Relaxed crystal structures

Ag2CdSiSe3S (Cm), relaxed in r2SCAN+rVV10:
{"group": "Cm", "cell": {"a": 8.05, "b": 8.149, "c": 7.134, "beta": 123.69}, "sites": [["Ag", "4b", 0, 0.2303, 0], ["Cd", "2a", 0.5122, 0, 0.4839], ["Si", "2a", 1.0114, 0, 0.4836], ["Se", "2a", 0.6703, 0, 0.2408], ["Se", "4b", 0.1157, 0.2221, 0.7178], ["S", "2a", 0.1257, 0, 0.2758]]}

AgCdInS3 (C222), relaxed in r2SCAN+rVV10:
{"group": "C222", "cell": {"a": 17.094, "b": 5.786, "c": 5.939}, "sites": [["Cd", "2a", 0, 0, 0], ["Cd", "2c", 0.5, 0, 0.5], ["Ag", "4e", 0.33, 0, 0], ["In", "4f", 0.1664, 0, 0.5], ["S", "8l", 0.0855, 0.247, 0.2515], ["S", "4k", 0.25, 0.25, 0.738]]}

Ag2MgSiS4 (Pc), relaxed in r2SCAN+rVV10:
{"group": "Pn", "cell": {"a": 7.869, "b": 6.696, "c": 6.502, "beta": 89.63}, "sites": [["Ag", "2a", 0, 0.8492, 0], ["Ag", "2a", 0.7522, 0.3177, 0.0171], ["Mg", "2a", 0.2596, 0.3168, 0.0027], ["Si", "2a", 0.006, 0.1819, 0.4985], ["S", "2a", 0.0011, 0.8819, 0.3896], ["S", "2a", 0.012, 0.1909, 0.8254], ["S", "2a", 0.2279, 0.3234, 0.3783], ["S", "2a", 0.7812, 0.332, 0.3999]]}
